Relaxed surfaces of Ta5Ge3 (I4/mcm)

Miller indices refer to the conventional cell with roughly a = 6.6 Å, c = 12.0 Å. A slab's termination, or an adsorbate's site, needn't be the most stable one. Unless it was free, the lattice is the bulk crystal's, which may come from another functional.

A (112) slab (18 Ge and 30 Ta atoms), relaxed in r2SCAN with the first 16 atoms held:
48
Lattice="7.6224 0 0 0 9.3724 0 0 0 25.0332" pbc="T T F"
Ge 0.657 7.029 11.146
Ta 2.9 5.522 11.278
Ta 2.9 8.536 11.278
Ta 5.649 7.029 11.51
Ta 0 0 11.988
Ta 0 4.686 11.988
Ta 1.973 2.343 12.467
Ta 4.722 0.836 12.699
Ta 4.722 3.85 12.699
Ge 6.966 2.343 12.831
Ge 2.371 0 13.836
Ge 2.371 4.686 13.836
Ge 6.182 5.754 13.836
Ta 0.945 7.029 13.785
Ge 6.182 8.304 13.836
Ta 3.796 7.029 13.887
Ge 3.446 2.343 7.113
Ta 5.755 0.973 7.813
Ta 5.755 3.713 7.813
Ta 0.703 2.343 7.901
Ta 3.012 0.065 8.349
Ta 3.012 4.621 8.349
Ge 2.074 7.029 8.512
Ta 4.785 7.029 8.852
Ta 7.528 5.47 9.119
Ta 7.528 8.588 9.119
Ta 3.794 2.343 9.998
Ge 1.459 1.057 10.119
Ge 1.459 3.629 10.119
Ta 6.68 2.343 10.23
Ge 5.205 4.689 10.184
Ge 5.205 9.369 10.184
Ge 5.374 2.343 14.765
Ta 0.048 0.85 14.902
Ta 0.048 3.836 14.902
Ta 2.799 2.343 15.215
Ta 4.768 4.701 15.781
Ta 4.768 9.358 15.781
Ta 6.803 7.029 16.157
Ta 1.876 5.478 16.346
Ta 1.876 8.58 16.346
Ge 3.993 7.029 16.735
Ta 0.907 2.343 17.24
Ta 5.656 2.343 17.228
Ge 7.065 0.041 17.429
Ge 7.065 4.645 17.429
Ge 3.275 1.079 17.711
Ge 3.275 3.607 17.711

A (112) slab (18 Ge and 30 Ta atoms), relaxed in r2SCAN with the first 23 atoms held:
48
Lattice="7.6224 0 0 0 9.3724 0 0 0 25.0332" pbc="T T F"
Ge 3.446 2.343 5.863
Ta 5.755 0.973 6.563
Ta 5.755 3.713 6.563
Ta 0.703 2.343 6.651
Ta 3.012 0.065 7.099
Ta 3.012 4.621 7.099
Ge 2.074 7.029 7.262
Ta 4.785 7.029 7.602
Ta 7.528 5.47 7.869
Ta 7.528 8.588 7.869
Ta 3.794 2.343 8.748
Ge 1.459 1.057 8.869
Ge 1.459 3.629 8.869
Ge 5.205 4.689 8.934
Ge 5.205 9.369 8.934
Ta 6.68 2.343 8.98
Ge 0.657 7.029 9.896
Ta 2.9 5.522 10.028
Ta 2.9 8.536 10.028
Ta 5.649 7.029 10.26
Ta 0 0 10.738
Ta 0 4.686 10.738
Ta 1.973 2.343 11.217
Ta 4.731 0.812 11.456
Ta 4.731 3.874 11.456
Ge 6.965 2.343 11.574
Ta 0.953 7.029 12.547
Ge 2.402 4.692 12.584
Ge 6.167 5.76 12.628
Ge 6.167 8.298 12.628
Ge 2.402 9.366 12.584
Ta 3.801 7.029 12.768
Ge 5.38 2.343 13.517
Ta 0.062 0.848 13.649
Ta 0.062 3.838 13.649
Ta 2.8 2.343 13.969
Ta 4.768 4.699 14.558
Ta 4.768 9.36 14.558
Ta 6.809 7.029 14.935
Ta 1.879 5.481 15.103
Ta 1.879 8.577 15.103
Ge 3.996 7.029 15.561
Ta 0.913 2.343 15.998
Ta 5.656 2.343 15.983
Ge 7.073 0.047 16.183
Ge 7.073 4.639 16.183
Ge 3.273 1.082 16.473
Ge 3.273 3.605 16.473

A (112) slab with H added as an adsorbate (18 Ge, 1 H and 30 Ta atoms), relaxed in r2SCAN with the first 26 atoms held:
49
Lattice="7.6224 0 0 0 9.3724 0 0 0 25.0332" pbc="T T F"
Ge 3.275 1.079 6.072
Ge 3.275 3.607 6.072
Ge 7.065 0.041 6.354
Ge 7.065 4.645 6.354
Ta 0.907 2.343 6.543
Ta 5.656 2.343 6.556
Ge 3.993 7.029 7.049
Ta 1.876 5.478 7.437
Ta 1.876 8.58 7.437
Ta 6.803 7.029 7.626
Ta 4.768 4.701 8.002
Ta 4.768 9.358 8.002
Ta 2.799 2.343 8.568
Ta 0.048 0.85 8.881
Ta 0.048 3.836 8.881
Ge 5.374 2.343 9.018
Ge 2.371 0 9.947
Ge 2.371 4.686 9.947
Ge 6.182 5.754 9.947
Ta 3.796 7.029 9.896
Ge 6.182 8.304 9.947
Ta 0.945 7.029 9.998
Ge 6.966 2.343 10.952
Ta 4.722 0.836 11.085
Ta 4.722 3.85 11.085
Ta 1.973 2.343 11.317
Ta 0.017 4.696 11.79
Ta 0.016 9.363 11.79
Ta 5.655 7.036 12.276
Ta 2.895 5.546 12.533
Ta 2.893 8.514 12.54
Ge 0.714 7.029 12.715
Ta 6.678 2.342 13.559
Ge 1.463 3.619 13.646
Ge 5.232 4.692 13.574
Ge 5.206 9.367 13.599
Ge 1.456 1.056 13.668
Ta 3.798 2.348 13.792
Ta 7.561 5.444 14.69
Ta 7.519 8.593 14.684
Ta 4.783 7.026 14.969
Ge 2.059 7.042 15.309
Ta 3.012 0.067 15.439
Ta 2.998 4.618 15.452
Ta 0.725 2.376 15.88
Ta 5.757 0.987 15.968
Ta 5.74 3.72 15.975
H 4.542 5.448 16.304
Ge 3.451 2.333 16.692

A (112) slab with H added as an adsorbate (18 Ge, 1 H and 30 Ta atoms), relaxed in r2SCAN with the first 26 atoms held:
49
Lattice="7.6224 0 0 0 9.3724 0 0 0 25.0332" pbc="T T F"
Ge 3.275 1.079 6.072
Ge 3.275 3.607 6.072
Ge 7.065 0.041 6.354
Ge 7.065 4.645 6.354
Ta 0.907 2.343 6.543
Ta 5.656 2.343 6.556
Ge 3.993 7.029 7.049
Ta 1.876 5.478 7.437
Ta 1.876 8.58 7.437
Ta 6.803 7.029 7.626
Ta 4.768 4.701 8.002
Ta 4.768 9.358 8.002
Ta 2.799 2.343 8.568
Ta 0.048 0.85 8.881
Ta 0.048 3.836 8.881
Ge 5.374 2.343 9.018
Ge 2.371 0 9.947
Ge 2.371 4.686 9.947
Ge 6.182 5.754 9.947
Ta 3.796 7.029 9.896
Ge 6.182 8.304 9.947
Ta 0.945 7.029 9.998
Ge 6.966 2.343 10.952
Ta 4.722 0.836 11.085
Ta 4.722 3.85 11.085
Ta 1.973 2.343 11.317
Ta 0.012 4.696 11.79
Ta 0.012 9.363 11.79
Ta 5.661 7.029 12.276
Ta 2.895 5.546 12.533
Ta 2.895 8.513 12.533
Ge 0.717 7.029 12.718
Ta 6.683 2.343 13.557
Ge 5.212 4.692 13.593
Ge 5.212 9.367 13.593
Ge 1.457 1.054 13.656
Ge 1.457 3.633 13.656
Ta 3.796 2.343 13.788
Ta 7.534 5.471 14.69
Ta 7.534 8.588 14.69
Ta 4.806 7.029 14.952
Ge 2.089 7.029 15.33
Ta 3.011 0.074 15.436
Ta 3.011 4.612 15.436
Ta 0.783 2.343 15.878
Ta 5.745 0.947 15.978
Ta 5.745 3.74 15.978
Ge 3.47 2.343 16.695
H 6.765 2.343 17.059

A (112) slab with OH added as an adsorbate (18 Ge, 1 H, 1 O and 30 Ta atoms), relaxed in r2SCAN with the first 26 atoms held:
50
Lattice="7.6224 0 0 0 9.3724 0 0 0 25.0332" pbc="T T F"
Ge 3.275 1.079 6.072
Ge 3.275 3.607 6.072
Ge 7.065 0.041 6.354
Ge 7.065 4.645 6.354
Ta 0.907 2.343 6.543
Ta 5.656 2.343 6.556
Ge 3.993 7.029 7.049
Ta 1.876 5.478 7.437
Ta 1.876 8.58 7.437
Ta 6.803 7.029 7.626
Ta 4.768 4.701 8.002
Ta 4.768 9.358 8.002
Ta 2.799 2.343 8.568
Ta 0.048 0.85 8.881
Ta 0.048 3.836 8.881
Ge 5.374 2.343 9.018
Ge 2.371 0 9.947
Ge 2.371 4.686 9.947
Ge 6.182 5.754 9.947
Ta 3.796 7.029 9.896
Ge 6.182 8.304 9.947
Ta 0.945 7.029 9.998
Ge 6.966 2.343 10.952
Ta 4.722 0.836 11.085
Ta 4.722 3.85 11.085
Ta 1.973 2.343 11.317
Ta 0.011 4.696 11.79
Ta 0.011 9.362 11.79
Ta 5.662 7.029 12.275
Ta 2.893 5.545 12.529
Ta 2.893 8.514 12.529
Ge 0.721 7.029 12.715
Ge 1.46 1.053 13.647
Ta 6.679 2.343 13.59
Ge 1.46 3.633 13.647
Ge 5.207 4.697 13.588
Ge 5.207 9.361 13.588
Ta 3.797 2.343 13.794
Ta 7.533 5.469 14.68
Ta 7.533 8.59 14.68
Ta 4.812 7.029 14.958
Ta 3.012 0.076 15.432
Ta 3.011 4.611 15.432
Ge 2.082 7.029 15.351
Ta 0.859 2.343 15.886
Ta 5.726 0.925 15.967
Ta 5.726 3.761 15.967
Ge 3.457 2.343 16.711
O 6.827 2.343 17.275
H 6.818 2.343 18.239

A (112) slab with OH added as an adsorbate (18 Ge, 1 H, 1 O and 30 Ta atoms), relaxed in r2SCAN with the first 26 atoms held:
50
Lattice="7.6224 0 0 0 9.3724 0 0 0 25.0332" pbc="T T F"
Ge 3.275 1.079 6.072
Ge 3.275 3.607 6.072
Ge 7.065 0.041 6.354
Ge 7.065 4.645 6.354
Ta 0.907 2.343 6.543
Ta 5.656 2.343 6.556
Ge 3.993 7.029 7.049
Ta 1.876 5.478 7.437
Ta 1.876 8.58 7.437
Ta 6.803 7.029 7.626
Ta 4.768 4.701 8.002
Ta 4.768 9.358 8.002
Ta 2.799 2.343 8.568
Ta 0.048 0.85 8.881
Ta 0.048 3.836 8.881
Ge 5.374 2.343 9.018
Ge 2.371 0 9.947
Ge 2.371 4.686 9.947
Ge 6.182 5.754 9.947
Ta 3.796 7.029 9.896
Ge 6.182 8.304 9.947
Ta 0.945 7.029 9.998
Ge 6.966 2.343 10.952
Ta 4.722 0.836 11.085
Ta 4.722 3.85 11.085
Ta 1.973 2.343 11.317
Ta 0.015 4.697 11.788
Ta 0.017 9.363 11.786
Ta 5.652 7.04 12.275
Ta 2.903 5.553 12.545
Ta 2.89 8.518 12.54
Ge 0.712 7.028 12.706
Ge 5.202 -0.001 13.59
Ta 6.673 2.333 13.565
Ge 1.475 3.606 13.628
Ge 5.234 4.702 13.588
Ge 1.445 1.047 13.674
Ta 3.796 2.35 13.801
Ta 7.592 5.419 14.668
Ta 7.492 8.572 14.68
Ta 4.794 7.069 15.015
Ge 2.037 7.049 15.283
Ta 3.011 0.059 15.439
Ta 2.985 4.613 15.455
Ta 0.737 2.377 15.869
Ta 5.76 0.98 15.972
Ta 5.745 3.726 15.981
Ge 3.449 2.309 16.692
O 4.59 5.563 16.662
H 4.356 5.876 17.543

A (213) slab (48 Ge and 80 Ta atoms), relaxed in r2SCAN:
128
Lattice="14.8191 0 0 -2.9638 14.9539 0 0 0 24.432" pbc="T T F"
Ta 11.878 14.613 7.659
Ge 7.032 0.716 8.105
Ge 10.592 0.665 8.08
Ge 9.161 8.122 8.109
Ge 5.538 8.189 8.116
Ge 1.997 1.201 8.187
Ge 8.863 4.174 8.164
Ge 7.404 11.653 8.159
Ge 0.393 8.532 8.444
Ge 13.004 1.181 8.531
Ta 4.563 5.754 8.49
Ta 3.117 13.208 8.476
Ta 0.043 3.054 8.556
Ge 11.61 8.616 8.558
Ta -1.435 10.614 8.566
Ta 4.504 0.709 8.72
Ta 1.145 5.941 8.702
Ta 2.989 8.214 8.713
Ta -0.474 13.469 8.696
Ta 6.4 3.403 8.844
Ta 4.928 10.865 8.847
Ta 11.285 3.221 8.876
Ta 10.707 6.033 8.915
Ta 9.824 10.661 8.874
Ta 9.264 13.516 8.86
Ge 13.287 5.097 9.027
Ta 7.366 6.354 9.012
Ta 5.894 13.827 8.996
Ge 11.754 12.514 9.208
Ta 2.882 3.594 9.264
Ta 1.421 11.041 9.261
Ta 8.865 1.821 9.718
Ta 7.387 9.297 9.7
Ta 13.303 7.48 10.326
Ta 14.815 0.011 10.361
Ge 1.489 13.412 10.546
Ge 2.98 5.932 10.603
Ge 4.724 2.371 10.662
Ge 3.264 9.854 10.684
Ta 11.372 0.294 10.84
Ge 1.11 2.405 10.78
Ta 8.908 4.783 10.822
Ge -0.383 9.887 10.772
Ta 7.445 12.281 10.816
Ta 6.436 0.321 10.854
Ta 13.32 2.652 10.917
Ta 4.959 7.798 10.876
Ta 9.874 7.775 10.85
Ta 11.832 10.112 10.94
Ta 5.453 4.978 11.118
Ta 3.987 12.466 11.109
Ta 2.895 0.531 11.249
Ta 0.44 5.042 11.156
Ta 1.412 8.01 11.217
Ta -1.028 12.524 11.189
Ge 10.734 2.788 11.27
Ge 9.23 10.265 11.279
Ge 7.144 2.892 11.355
Ge 5.688 10.368 11.367
Ta 11.825 5.302 11.463
Ta 10.334 12.758 11.527
Ge 7.387 6.844 11.706
Ge 5.915 14.338 11.678
Ta 2.966 3.517 12.228
Ta 1.48 11.009 12.204
Ge 11.878 7.682 12.726
Ge 13.35 0.188 12.754
Ta 8.931 1.768 12.905
Ta 7.44 9.224 12.969
Ge 13.577 4.158 13.065
Ge 12.12 11.634 13.077
Ta 5.474 2.002 13.243
Ge 10.035 4.261 13.153
Ta 3.034 6.516 13.215
Ge 8.531 11.738 13.162
Ta 1.551 13.995 13.183
Ta 0.458 2.06 13.323
Ta -1.007 9.548 13.314
Ta 4.005 9.484 13.276
Ta 7.433 4.414 13.492
Ta 5.944 11.874 13.515
Ta 11.82 2.245 13.616
Ta -0.513 6.728 13.556
Ta 9.391 6.751 13.582
Ta 10.357 9.743 13.61
Ta -1.991 14.205 13.578
Ta 7.893 14.232 13.592
Ge 4.829 4.639 13.66
Ge 1.182 4.672 13.748
Ge 3.336 12.121 13.652
Ge 1.465 8.594 13.829
Ge -0.279 12.155 13.77
Ge 2.957 1.114 13.886
Ta 5.962 7.046 14.106
Ta 4.45 14.515 14.071
Ta 11.878 5.229 14.732
Ta 10.4 12.705 14.714
Ge 7.51 2.012 15.224
Ta 3.024 3.485 15.171
Ta 1.564 10.932 15.168
Ta 13.371 0.699 15.436
Ta 11.899 8.172 15.42
Ge 5.978 9.429 15.405
Ta 8.557 8.493 15.517
Ta 10.001 1.011 15.572
Ta -0.482 3.661 15.585
Ta 9.441 3.865 15.558
Ta -1.955 11.123 15.588
Ta 7.98 11.305 15.556
Ta 4.92 1.057 15.736
Ta 1.457 6.312 15.719
Ta 3.301 8.586 15.73
Ta -0.058 13.817 15.712
Ta 5.881 3.912 15.866
Ge 7.655 5.91 15.874
Ta -0.117 8.772 15.942
Ta 4.402 11.472 15.876
Ge 6.261 13.345 15.901
Ta 1.329 1.318 15.956
Ge 4.052 5.994 15.988
Ge 2.448 13.325 16.245
Ge 11.86 2.873 16.273
Ge -1.092 6.337 16.316
Ge 10.104 6.404 16.323
Ge 10.402 10.352 16.268
Ge -2.587 13.81 16.326
Ge 8.673 13.861 16.352
Ta 4.423 14.867 16.773

A (213) slab with H added as an adsorbate (48 Ge, 1 H and 80 Ta atoms), relaxed in r2SCAN with the first 65 atoms held:
129
Lattice="14.8191 0 0 -2.9638 14.9539 0 0 0 24.432" pbc="T T F"
Ta 11.878 14.613 6.409
Ge 10.592 0.665 6.83
Ge 7.032 0.716 6.855
Ge 1.997 1.201 6.937
Ge 8.863 4.174 6.914
Ge 9.161 8.122 6.859
Ge 5.538 8.189 6.866
Ge 7.404 11.653 6.909
Ta 4.563 5.754 7.24
Ge 0.393 8.532 7.194
Ta 3.117 13.208 7.226
Ge 13.004 1.181 7.281
Ta 0.043 3.054 7.306
Ge 11.61 8.616 7.308
Ta -1.435 10.614 7.316
Ta -0.474 13.469 7.446
Ta 4.504 0.709 7.47
Ta 1.145 5.941 7.452
Ta 2.989 8.214 7.463
Ta 11.285 3.221 7.626
Ta 6.4 3.403 7.594
Ta 9.824 10.661 7.624
Ta 4.928 10.865 7.597
Ta 9.264 13.516 7.61
Ta 10.707 6.033 7.665
Ta 5.894 13.827 7.746
Ge 13.287 5.097 7.777
Ta 7.366 6.354 7.762
Ta 2.882 3.594 8.014
Ta 1.421 11.041 8.011
Ge 11.754 12.514 7.958
Ta 7.387 9.297 8.45
Ta 8.865 1.821 8.468
Ta 14.815 0.011 9.111
Ta 13.303 7.48 9.076
Ge 1.489 13.412 9.296
Ge 4.724 2.371 9.412
Ge 2.98 5.932 9.353
Ge 3.264 9.854 9.434
Ge 1.11 2.405 9.53
Ge -0.383 9.887 9.522
Ta 6.436 0.321 9.604
Ta 11.372 0.294 9.59
Ta 8.908 4.783 9.572
Ta 4.959 7.798 9.626
Ta 9.874 7.775 9.6
Ta 7.445 12.281 9.566
Ta 13.32 2.652 9.667
Ta 11.832 10.112 9.69
Ta 0.44 5.042 9.906
Ta 5.453 4.978 9.868
Ta -1.028 12.524 9.939
Ta 3.987 12.466 9.859
Ta 2.895 0.531 9.999
Ge 10.734 2.788 10.02
Ta 1.412 8.01 9.967
Ge 9.23 10.265 10.029
Ge 7.144 2.892 10.105
Ge 5.688 10.368 10.117
Ta 11.825 5.302 10.213
Ta 10.334 12.758 10.277
Ge 5.915 14.338 10.428
Ge 7.387 6.844 10.456
Ta 2.966 3.517 10.978
Ta 1.48 11.009 10.954
Ge 13.348 0.186 11.504
Ge 11.877 7.679 11.477
Ta 8.93 1.767 11.655
Ta 7.441 9.224 11.718
Ge 13.577 4.158 11.815
Ge 12.118 11.633 11.827
Ge 10.033 4.26 11.904
Ge 8.531 11.738 11.913
Ta 1.556 13.998 11.934
Ta 5.472 2.003 11.995
Ta 3.028 6.513 11.963
Ta 4.007 9.492 12.028
Ta 0.457 2.056 12.073
Ta -1.009 9.543 12.069
Ta 7.43 4.417 12.243
Ta -0.505 6.73 12.305
Ta 9.387 6.75 12.33
Ta 5.944 11.87 12.265
Ta -1.991 14.205 12.328
Ta 7.893 14.23 12.342
Ta 11.82 2.244 12.366
Ge 4.827 4.635 12.407
Ta 10.357 9.741 12.358
Ge 3.336 12.122 12.405
Ge 1.178 4.664 12.491
Ge -0.283 12.161 12.514
Ge 2.959 1.116 12.636
Ge 1.476 8.607 12.569
Ta 5.961 7.041 12.844
Ta 4.449 14.516 12.819
Ta 11.877 5.228 13.479
Ta 10.401 12.707 13.465
Ta 3.014 3.489 13.922
Ta 1.548 10.948 13.916
Ge 7.508 2.014 13.972
Ta 13.372 0.696 14.185
Ta 11.904 8.172 14.172
Ge 5.978 9.418 14.154
Ta 9.999 1.009 14.32
Ta -0.478 3.666 14.334
Ta 9.441 3.863 14.309
Ta 8.558 8.491 14.265
Ta -1.953 11.121 14.336
Ta 7.976 11.3 14.304
Ta 4.918 1.057 14.49
Ta 1.453 6.306 14.474
Ta 3.3 8.618 14.516
Ta -0.053 13.817 14.46
Ta 5.884 3.913 14.613
Ge 7.654 5.909 14.624
Ta 4.4 11.454 14.628
Ge 6.257 13.338 14.649
Ta 1.334 1.313 14.707
Ge 4.066 5.99 14.708
Ta -0.121 8.766 14.683
Ge 11.863 2.871 15.022
Ge 10.4 10.353 15.016
Ge 2.455 13.329 14.987
Ge -1.098 6.324 15.065
Ge 10.105 6.402 15.07
Ge -2.583 13.807 15.079
Ge 8.67 13.86 15.1
H 1.642 7.961 15.493
Ta 4.426 14.87 15.521

A (213) slab with H added as an adsorbate (48 Ge, 1 H and 80 Ta atoms), relaxed in r2SCAN with the first 65 atoms held:
129
Lattice="14.8191 0 0 -2.9638 14.9539 0 0 0 24.432" pbc="T T F"
Ta 11.878 14.613 6.409
Ge 10.592 0.665 6.83
Ge 7.032 0.716 6.855
Ge 1.997 1.201 6.937
Ge 8.863 4.174 6.914
Ge 9.161 8.122 6.859
Ge 5.538 8.189 6.866
Ge 7.404 11.653 6.909
Ta 4.563 5.754 7.24
Ge 0.393 8.532 7.194
Ta 3.117 13.208 7.226
Ge 13.004 1.181 7.281
Ta 0.043 3.054 7.306
Ge 11.61 8.616 7.308
Ta -1.435 10.614 7.316
Ta -0.474 13.469 7.446
Ta 4.504 0.709 7.47
Ta 1.145 5.941 7.452
Ta 2.989 8.214 7.463
Ta 11.285 3.221 7.626
Ta 6.4 3.403 7.594
Ta 9.824 10.661 7.624
Ta 4.928 10.865 7.597
Ta 9.264 13.516 7.61
Ta 10.707 6.033 7.665
Ta 5.894 13.827 7.746
Ge 13.287 5.097 7.777
Ta 7.366 6.354 7.762
Ta 2.882 3.594 8.014
Ta 1.421 11.041 8.011
Ge 11.754 12.514 7.958
Ta 7.387 9.297 8.45
Ta 8.865 1.821 8.468
Ta 14.815 0.011 9.111
Ta 13.303 7.48 9.076
Ge 1.489 13.412 9.296
Ge 4.724 2.371 9.412
Ge 2.98 5.932 9.353
Ge 3.264 9.854 9.434
Ge 1.11 2.405 9.53
Ge -0.383 9.887 9.522
Ta 6.436 0.321 9.604
Ta 11.372 0.294 9.59
Ta 8.908 4.783 9.572
Ta 4.959 7.798 9.626
Ta 9.874 7.775 9.6
Ta 7.445 12.281 9.566
Ta 13.32 2.652 9.667
Ta 11.832 10.112 9.69
Ta 0.44 5.042 9.906
Ta 5.453 4.978 9.868
Ta -1.028 12.524 9.939
Ta 3.987 12.466 9.859
Ta 2.895 0.531 9.999
Ge 10.734 2.788 10.02
Ta 1.412 8.01 9.967
Ge 9.23 10.265 10.029
Ge 7.144 2.892 10.105
Ge 5.688 10.368 10.117
Ta 11.825 5.302 10.213
Ta 10.334 12.758 10.277
Ge 5.915 14.338 10.428
Ge 7.387 6.844 10.456
Ta 2.966 3.517 10.978
Ta 1.48 11.009 10.954
Ge 13.347 0.189 11.503
Ge 11.876 7.68 11.473
Ta 8.928 1.769 11.657
Ta 7.443 9.222 11.701
Ge 13.577 4.157 11.816
Ge 12.112 11.631 11.826
Ge 10.035 4.262 11.906
Ge 8.535 11.739 11.91
Ta 1.558 13.993 11.934
Ta 5.473 2 11.994
Ta 3.033 6.51 11.961
Ta 3.995 9.495 12.038
Ta 0.458 2.06 12.074
Ta -1.014 9.542 12.06
Ta 7.432 4.414 12.244
Ta -0.513 6.729 12.301
Ta 9.389 6.753 12.332
Ta 5.951 11.87 12.253
Ta -1.998 14.207 12.33
Ta 7.891 14.229 12.34
Ta 11.813 2.24 12.369
Ge 4.827 4.634 12.409
Ta 10.352 9.736 12.359
Ge 3.346 12.121 12.423
Ge 1.18 4.673 12.504
Ge -0.296 12.168 12.498
Ge 2.956 1.11 12.635
Ge 1.471 8.587 12.594
Ta 4.451 14.516 12.815
Ta 5.964 7.032 12.851
Ta 11.88 5.226 13.485
Ta 10.399 12.709 13.469
Ta 3.026 3.483 13.92
Ta 1.513 10.954 13.885
Ge 7.505 2.009 13.982
Ge 6.013 9.444 14.059
Ta 13.368 0.7 14.187
Ta 11.897 8.172 14.167
Ta 9.996 1.004 14.325
Ta -0.488 3.648 14.336
Ta 9.436 3.86 14.309
Ta 8.567 8.49 14.274
Ta -1.959 11.13 14.333
Ta 7.984 11.3 14.298
Ta 4.913 1.055 14.488
Ta 1.46 6.331 14.465
Ta 3.302 8.622 14.527
Ta -0.06 13.811 14.458
Ta 5.877 3.917 14.618
Ge 7.657 5.91 14.62
Ge 6.236 13.319 14.634
Ta 1.331 1.317 14.707
Ge 4.049 6.005 14.742
Ta -0.13 8.785 14.69
Ta 4.355 11.401 14.691
Ge 11.855 2.866 15.026
Ge 10.401 10.354 15.016
Ge 2.443 13.314 14.993
Ge -1.087 6.337 15.061
Ge 10.107 6.399 15.07
Ge -2.587 13.811 15.079
Ge 8.657 13.858 15.102
Ta 4.419 14.846 15.521
H 3.792 9.989 15.837

A (213) slab with OH added as an adsorbate (48 Ge, 1 H, 1 O and 80 Ta atoms), relaxed in r2SCAN with the first 65 atoms held:
130
Lattice="14.8191 0 0 -2.9638 14.9539 0 0 0 24.432" pbc="T T F"
Ta 11.878 14.613 6.409
Ge 10.592 0.665 6.83
Ge 7.032 0.716 6.855
Ge 1.997 1.201 6.937
Ge 8.863 4.174 6.914
Ge 9.161 8.122 6.859
Ge 5.538 8.189 6.866
Ge 7.404 11.653 6.909
Ta 4.563 5.754 7.24
Ge 0.393 8.532 7.194
Ta 3.117 13.208 7.226
Ge 13.004 1.181 7.281
Ta 0.043 3.054 7.306
Ge 11.61 8.616 7.308
Ta -1.435 10.614 7.316
Ta -0.474 13.469 7.446
Ta 4.504 0.709 7.47
Ta 1.145 5.941 7.452
Ta 2.989 8.214 7.463
Ta 11.285 3.221 7.626
Ta 6.4 3.403 7.594
Ta 9.824 10.661 7.624
Ta 4.928 10.865 7.597
Ta 9.264 13.516 7.61
Ta 10.707 6.033 7.665
Ta 5.894 13.827 7.746
Ge 13.287 5.097 7.777
Ta 7.366 6.354 7.762
Ta 2.882 3.594 8.014
Ta 1.421 11.041 8.011
Ge 11.754 12.514 7.958
Ta 7.387 9.297 8.45
Ta 8.865 1.821 8.468
Ta 14.815 0.011 9.111
Ta 13.303 7.48 9.076
Ge 1.489 13.412 9.296
Ge 4.724 2.371 9.412
Ge 2.98 5.932 9.353
Ge 3.264 9.854 9.434
Ge 1.11 2.405 9.53
Ge -0.383 9.887 9.522
Ta 6.436 0.321 9.604
Ta 11.372 0.294 9.59
Ta 8.908 4.783 9.572
Ta 4.959 7.798 9.626
Ta 9.874 7.775 9.6
Ta 7.445 12.281 9.566
Ta 13.32 2.652 9.667
Ta 11.832 10.112 9.69
Ta 0.44 5.042 9.906
Ta 5.453 4.978 9.868
Ta -1.028 12.524 9.939
Ta 3.987 12.466 9.859
Ta 2.895 0.531 9.999
Ge 10.734 2.788 10.02
Ta 1.412 8.01 9.967
Ge 9.23 10.265 10.029
Ge 7.144 2.892 10.105
Ge 5.688 10.368 10.117
Ta 11.825 5.302 10.213
Ta 10.334 12.758 10.277
Ge 5.915 14.338 10.428
Ge 7.387 6.844 10.456
Ta 2.966 3.517 10.978
Ta 1.48 11.009 10.954
Ge 13.351 0.189 11.508
Ge 11.876 7.682 11.476
Ta 8.922 1.763 11.666
Ta 7.441 9.225 11.72
Ge 13.575 4.154 11.816
Ge 12.119 11.636 11.829
Ge 10.037 4.261 11.902
Ge 8.528 11.745 11.915
Ta 1.55 13.991 11.93
Ta 5.495 1.99 12.005
Ta 3.035 6.515 11.965
Ta 4.008 9.486 12.03
Ta 0.464 2.058 12.075
Ta -1.009 9.545 12.066
Ta 7.436 4.417 12.236
Ta 5.938 11.886 12.245
Ta -0.514 6.726 12.303
Ta 9.389 6.747 12.329
Ta -1.985 14.208 12.328
Ta 7.887 14.246 12.341
Ta 11.815 2.241 12.375
Ge 4.83 4.635 12.404
Ta 10.354 9.741 12.359
Ge 3.334 12.12 12.405
Ge 1.18 4.67 12.502
Ge -0.281 12.154 12.522
Ge 2.972 1.117 12.638
Ge 1.465 8.595 12.579
Ta 4.42 14.523 12.697
Ta 5.956 7.045 12.857
Ta 11.877 5.227 13.483
Ta 10.397 12.712 13.466
Ta 3.029 3.485 13.921
Ta 1.559 10.933 13.92
Ge 7.501 1.944 14.03
Ta 13.361 0.693 14.196
Ta 11.896 8.174 14.171
Ge 5.982 9.422 14.16
Ta -0.49 3.651 14.337
Ta 9.417 3.857 14.298
Ta 8.554 8.499 14.261
Ta -1.962 11.118 14.338
Ta 7.965 11.317 14.307
Ta 9.994 1.01 14.361
Ta 4.921 1.038 14.506
Ta 1.46 6.314 14.469
Ta 3.297 8.586 14.482
Ta -0.043 13.817 14.462
Ta 5.907 3.922 14.591
Ge 7.658 5.918 14.621
Ta 4.407 11.456 14.624
Ge 6.216 13.375 14.566
Ta 1.33 1.319 14.697
Ge 4.055 5.992 14.74
Ta -0.119 8.775 14.69
Ge 2.502 13.362 14.94
Ge 11.85 2.872 15.026
Ge 10.392 10.359 15.016
Ge -1.089 6.335 15.062
Ge 10.101 6.405 15.065
Ge -2.58 13.808 15.076
Ge 8.65 13.85 15.106
Ta 4.466 14.854 15.746
O 7.548 0.263 17.577
H 7.495 0.622 18.461
